Relaxed point defects in CrCoB8 (P2/m)

Each is one defect in a periodic cell, named by the atoms that it adds and removes. Nearby atoms may have rearranged, and its site needn't be the most stable one. Unless it was free, the lattice is the bulk crystal's, which may come from another functional.

Cu in place of one Cr atom (B96Co12Cr11Cu, net moment 0.8 μB), relaxed in r2SCAN:
120
Lattice="-0.0335 -8.7867 4.6545 10.6787 0.0041 -0.0135 5.2791 -0.0015 9.2955" pbc="T T T"
Cu 0 0 0
Cr 5.339 0.002 -0.007
B 8.636 0.004 0.722
B 4.293 -1.458 1.198
B 9.647 -1.485 1.2
B 1.649 0.001 1.158
B 5.965 -1.466 1.605
B 0.645 -1.495 1.651
Co 2.659 -4.393 2.327
Co 2.646 -1.474 2.324
Co 8.003 -1.453 2.313
B 4.667 -4.391 3.035
B 10.007 -4.384 3.021
B 4.666 -1.461 3.027
B 10.023 -1.457 3.029
B 1.007 -4.392 3.438
B 6.344 -4.391 3.435
B 6.345 -1.464 3.432
B 11.686 -1.474 3.449
B 3.638 -5.861 3.518
B 8.986 -5.846 3.501
B 3.642 -2.928 3.507
B 8.982 -2.92 3.498
B 3.64 0 3.501
B 8.988 0.001 3.512
B 7.313 -5.857 3.939
B 7.312 -2.927 3.941
B 7.311 -0.001 3.936
B 12.655 0.001 3.943
B 1.967 -5.857 3.958
B 1.974 -2.937 3.954
Cr 5.308 -5.854 4.644
Cr 10.646 -5.778 4.645
Cr 10.648 -2.953 4.648
Cr 5.308 -2.935 4.636
Cr 5.305 -0.007 4.64
B 3.272 -8.784 5.313
B 8.646 -5.848 5.339
B 3.305 -2.934 5.343
B 8.643 -2.92 5.341
B 3.3 -5.857 5.352
B 6.95 -8.783 5.795
B 6.975 -5.858 5.774
B 1.626 -5.85 5.796
B 6.973 -2.924 5.783
B 12.315 -2.926 5.776
B 4.27 -1.473 5.835
B 9.613 -1.462 5.847
B 6.97 0.001 5.77
B 12.318 0.002 5.781
B 4.259 -7.323 5.85
B 9.613 -7.293 5.854
B 4.271 -4.393 5.853
B 9.607 -4.38 5.856
B 5.951 -4.396 6.248
B 5.931 -7.318 6.259
B 11.294 -7.294 6.289
B 11.283 -4.386 6.266
B 5.934 -1.462 6.257
B 11.29 -1.463 6.252
Co 2.616 -7.308 6.983
Co 7.969 -7.324 6.966
Co 2.623 -4.394 6.975
Co 7.962 -4.392 6.968
Co 7.955 -1.46 6.971
Co 13.308 -1.476 6.953
B 4.631 -1.491 7.648
B 4.634 -7.321 7.684
B 9.99 -7.322 7.679
B 4.642 -4.398 7.67
B 9.973 -4.388 7.688
B 9.993 -1.466 7.677
B 6.311 -7.322 8.089
B 11.654 -7.311 8.102
B 6.317 -4.404 8.08
B 11.653 -4.391 8.083
B 14.299 -2.934 8.14
B 6.312 -1.491 8.082
B 11.665 -1.462 8.086
B 8.974 -0.001 8.142
B 14.309 0.002 8.124
B 3.609 -5.858 8.16
B 8.951 -5.86 8.154
B 8.95 -2.926 8.162
B 7.281 -5.864 8.596
B 12.619 -5.85 8.593
B 7.278 -2.936 8.598
B 12.624 -2.927 8.584
B 7.321 -0.001 8.56
B 12.652 0 8.623
Cr 10.619 -8.777 9.296
Cr 5.276 -5.832 9.289
Cr 10.617 -5.849 9.3
Cr 5.278 -3.006 9.292
Cr 10.616 -2.93 9.293
B 3.27 -8.785 9.994
B 8.613 -8.783 10.001
B 8.612 -5.857 9.995
B 13.951 -5.847 9.983
B 8.611 -2.927 9.998
B 13.957 -2.927 9.978
B 6.942 -5.864 10.439
B 12.283 -5.856 10.43
B 6.938 -2.938 10.435
B 12.286 -2.923 10.418
B 4.239 -7.31 10.487
B 9.579 -7.32 10.504
B 9.58 -4.393 10.502
B 14.917 -4.392 10.498
B 5.901 -7.327 10.907
B 11.258 -7.323 10.91
B 5.917 -4.4 10.915
B 11.257 -4.393 10.901
Co 7.921 -7.331 11.623
Co 13.278 -7.31 11.613
Co 13.265 -4.391 11.609
B 9.96 -7.318 12.331
B 15.279 -7.289 12.286
B 6.277 -7.299 12.736
B 11.632 -7.326 12.739

Cu in place of one Co atom (B96Co11Cr12Cu, net moment 1.6 μB), relaxed in r2SCAN:
120
Lattice="-0.0335 -8.7867 4.6545 10.6787 0.0041 -0.0135 5.2791 -0.0015 9.2955" pbc="T T T"
Cr 0.002 -0.001 0.001
B 3.335 -0.01 0.642
B 1.664 -0.027 1.107
B 4.3 -1.462 1.196
B 9.644 -1.457 1.199
B 0.64 -1.465 1.611
B 5.975 -1.46 1.603
Co 7.996 -4.368 2.331
Co 2.654 -1.468 2.323
Co 7.994 -1.458 2.316
B 4.669 -4.388 3.029
B 10.006 -4.386 3.033
B 4.669 -1.462 3.033
B 10.012 -1.456 3.03
B 1.002 -4.393 3.44
B 6.343 -4.393 3.436
B 6.343 -1.463 3.434
B 11.687 -1.462 3.435
B 8.979 -5.851 3.508
B 3.642 -5.844 3.493
B 3.642 -2.929 3.513
B 8.983 -2.919 3.511
B 3.648 -0.027 3.536
B 1.977 -5.861 3.937
B 7.31 -5.856 3.945
B 1.97 -2.931 3.946
B 7.309 -2.93 3.936
B 7.315 -0.001 3.937
B 12.653 -0.012 3.986
Cr 10.648 -5.852 4.641
Cr 5.308 -5.845 4.638
Cr 5.308 -2.931 4.643
Cr 10.647 -2.923 4.641
Cr 5.308 -0.002 4.643
Cr 10.648 -0.009 4.646
B 8.64 -8.782 5.349
B 8.641 -5.853 5.347
B 3.303 -5.842 5.298
B 8.646 -2.925 5.348
B 3.307 -2.927 5.351
B 6.966 -8.779 5.782
B 4.253 -7.32 5.823
B 9.606 -7.318 5.848
B 6.968 -5.861 5.781
B 1.629 -5.832 5.762
B 4.269 -4.392 5.849
B 6.973 -2.935 5.774
B 12.314 -2.925 5.772
B 9.612 -1.461 5.848
B 6.976 -0.003 5.776
B 12.314 -0.01 5.791
B 9.613 -4.391 5.851
B 4.275 -1.465 5.857
B 11.261 -7.319 6.249
B 5.928 -7.322 6.264
B 5.943 -4.398 6.254
B 11.287 -4.392 6.251
B 5.95 -1.468 6.252
B 11.287 -1.466 6.256
Cu 2.622 -7.322 6.976
Co 7.961 -7.32 6.969
Co 2.623 -4.39 6.975
Co 7.962 -4.396 6.968
Co 7.96 -1.486 6.953
Co 13.307 -1.479 6.972
B 4.661 -7.322 7.69
B 9.994 -7.318 7.674
B 4.637 -4.393 7.687
B 9.981 -4.394 7.681
B 4.637 -1.466 7.688
B 9.98 -1.466 7.674
B 6.316 -7.323 8.091
B 11.669 -7.321 8.116
B 6.312 -4.397 8.085
B 11.655 -4.392 8.088
B 6.313 -1.468 8.08
B 11.654 -1.465 8.082
B 8.953 -0.014 8.133
B 8.954 -8.78 8.158
B 8.956 -5.862 8.157
B 3.613 -5.831 8.191
B 8.952 -2.933 8.157
B 14.291 -2.93 8.155
B 14.291 -0.002 8.151
B 7.282 -5.859 8.59
B 12.62 -5.844 8.642
B 7.278 -2.93 8.587
B 12.62 -2.93 8.585
B 7.289 -0.001 8.578
B 12.62 -0.002 8.587
Cr 5.275 -5.857 9.297
Cr 10.615 -5.846 9.298
Cr 5.278 -2.93 9.297
Cr 10.617 -2.928 9.29
Cr 10.619 -0.009 9.282
B 3.266 -8.783 10.015
B 8.612 -8.784 9.994
B 8.614 -5.854 9.992
B 13.945 -5.855 10.001
B 8.615 -2.926 9.995
B 13.957 -2.926 9.993
B 6.944 -5.853 10.429
B 12.281 -5.841 10.447
B 6.943 -2.926 10.424
B 12.282 -2.922 10.423
B 4.238 -7.321 10.517
B 9.584 -7.319 10.497
B 9.58 -4.39 10.498
B 14.922 -4.387 10.499
B 5.914 -7.324 10.907
B 11.257 -7.323 10.904
B 5.919 -4.394 10.905
B 11.254 -4.39 10.906
Co 7.936 -7.322 11.604
Co 13.265 -7.32 11.63
Co 7.927 -4.377 11.607
B 9.944 -7.32 12.33
B 15.287 -7.318 12.327
B 6.284 -7.325 12.731
B 11.617 -7.323 12.737

Cu in place of one B atom (B95Co12Cr12Cu, net moment 1.4 μB), relaxed in r2SCAN:
120
Lattice="-0.0335 -8.7867 4.6545 10.6787 0.0041 -0.0135 5.2791 -0.0015 9.2955" pbc="T T T"
B 3.369 -0.008 0.714
B 8.674 -0.018 0.667
B 1.729 -0.109 1.068
B 7.01 -0.006 1.125
B 4.318 -1.471 1.211
B 9.637 -1.461 1.188
B 0.636 -1.451 1.612
B 5.987 -1.467 1.605
Co 2.664 -1.486 2.326
Co 7.995 -1.464 2.318
B 4.668 -4.39 3.036
B 10.008 -4.368 3.002
B 4.673 -1.469 3.039
B 10.008 -1.448 3.03
B 1.008 -4.372 3.418
B 6.345 -4.394 3.433
B 6.344 -1.471 3.437
B 11.68 -1.459 3.427
B 3.647 -5.858 3.511
B 8.968 -5.847 3.488
B 3.645 -2.936 3.515
B 8.981 -2.92 3.498
B 3.643 -0.015 3.527
B 8.961 0.001 3.532
B 7.304 -5.853 3.94
B 1.963 -5.838 3.926
B 1.973 -2.922 3.938
B 7.313 -2.932 3.935
B 7.298 -0.007 3.948
B 12.647 -0.001 3.927
Cr 5.309 -5.849 4.647
Cr 10.622 -5.745 4.56
Cr 5.313 -2.933 4.641
Cr 10.647 -2.938 4.634
Cr 5.31 -0.015 4.655
Cr 10.641 -0.002 4.662
B 8.642 -5.829 5.32
B 3.309 -2.927 5.346
B 8.646 -2.92 5.343
B 3.336 -5.843 5.369
B 3.312 -0.008 5.362
B 8.641 -0.004 5.363
B 1.694 -5.748 5.721
B 9.482 -7.318 5.8
B 6.979 -5.85 5.781
B 9.604 -4.384 5.84
B 6.981 -2.932 5.771
B 12.316 -2.925 5.763
B 9.62 -1.467 5.849
B 4.297 -7.32 5.865
B 4.288 -4.381 5.863
B 4.275 -1.474 5.854
B 5.981 -7.323 6.246
B 5.95 -1.482 6.243
B 11.289 -1.468 6.246
Cu 11.294 -7.318 6.262
B 5.957 -4.393 6.256
B 11.282 -4.403 6.251
Co 13.292 -1.466 6.945
Co 2.735 -7.323 7.036
Co 7.912 -7.321 7.029
Co 2.633 -4.374 6.977
Co 7.962 -4.39 6.974
Co 7.975 -1.467 6.956
B 4.633 -7.321 7.715
B 4.641 -4.388 7.693
B 9.977 -4.399 7.682
B 4.643 -1.48 7.659
B 9.977 -1.468 7.679
B 9.886 -7.318 7.757
B 6.281 -7.326 8.108
B 6.311 -4.392 8.091
B 11.65 -4.394 8.079
B 14.288 -2.922 8.147
B 6.323 -1.488 8.061
B 11.652 -1.468 8.076
B 8.96 -0.001 8.15
B 14.28 -0.003 8.129
B 11.646 -7.319 8.158
B 8.928 -5.853 8.186
B 3.61 -5.845 8.181
B 8.954 -2.931 8.155
B 7.266 -5.855 8.601
B 12.615 -5.854 8.581
B 7.284 -2.939 8.584
B 12.619 -2.927 8.58
B 7.276 -0.023 8.569
B 12.615 -0.008 8.581
Cr 5.256 -0.108 9.215
Cr 5.278 -5.85 9.309
Cr 10.609 -5.849 9.314
Cr 5.279 -2.909 9.288
Cr 10.62 -2.929 9.29
Cr 10.62 -0.007 9.291
B 8.608 -5.847 10.018
B 13.958 -5.844 10.002
B 8.62 -2.929 9.995
B 13.954 -2.925 9.982
B 6.937 -8.785 10.443
B 12.284 -8.781 10.423
B 6.937 -5.859 10.441
B 12.285 -5.858 10.425
B 6.948 -2.927 10.42
B 12.288 -2.926 10.418
B 4.246 -7.322 10.519
B 9.573 -7.319 10.52
B 9.588 -4.385 10.506
B 14.922 -4.376 10.489
B 5.915 -7.325 10.912
B 11.25 -7.322 10.912
B 5.917 -4.377 10.891
B 11.257 -4.391 10.902
Co 7.921 -7.322 11.646
Co 13.265 -7.32 11.606
Co 7.936 -4.389 11.609
Co 13.265 -4.386 11.597
B 9.948 -7.321 12.344
B 15.288 -7.318 12.328
B 11.624 -7.324 12.738
B 6.273 -7.324 12.789
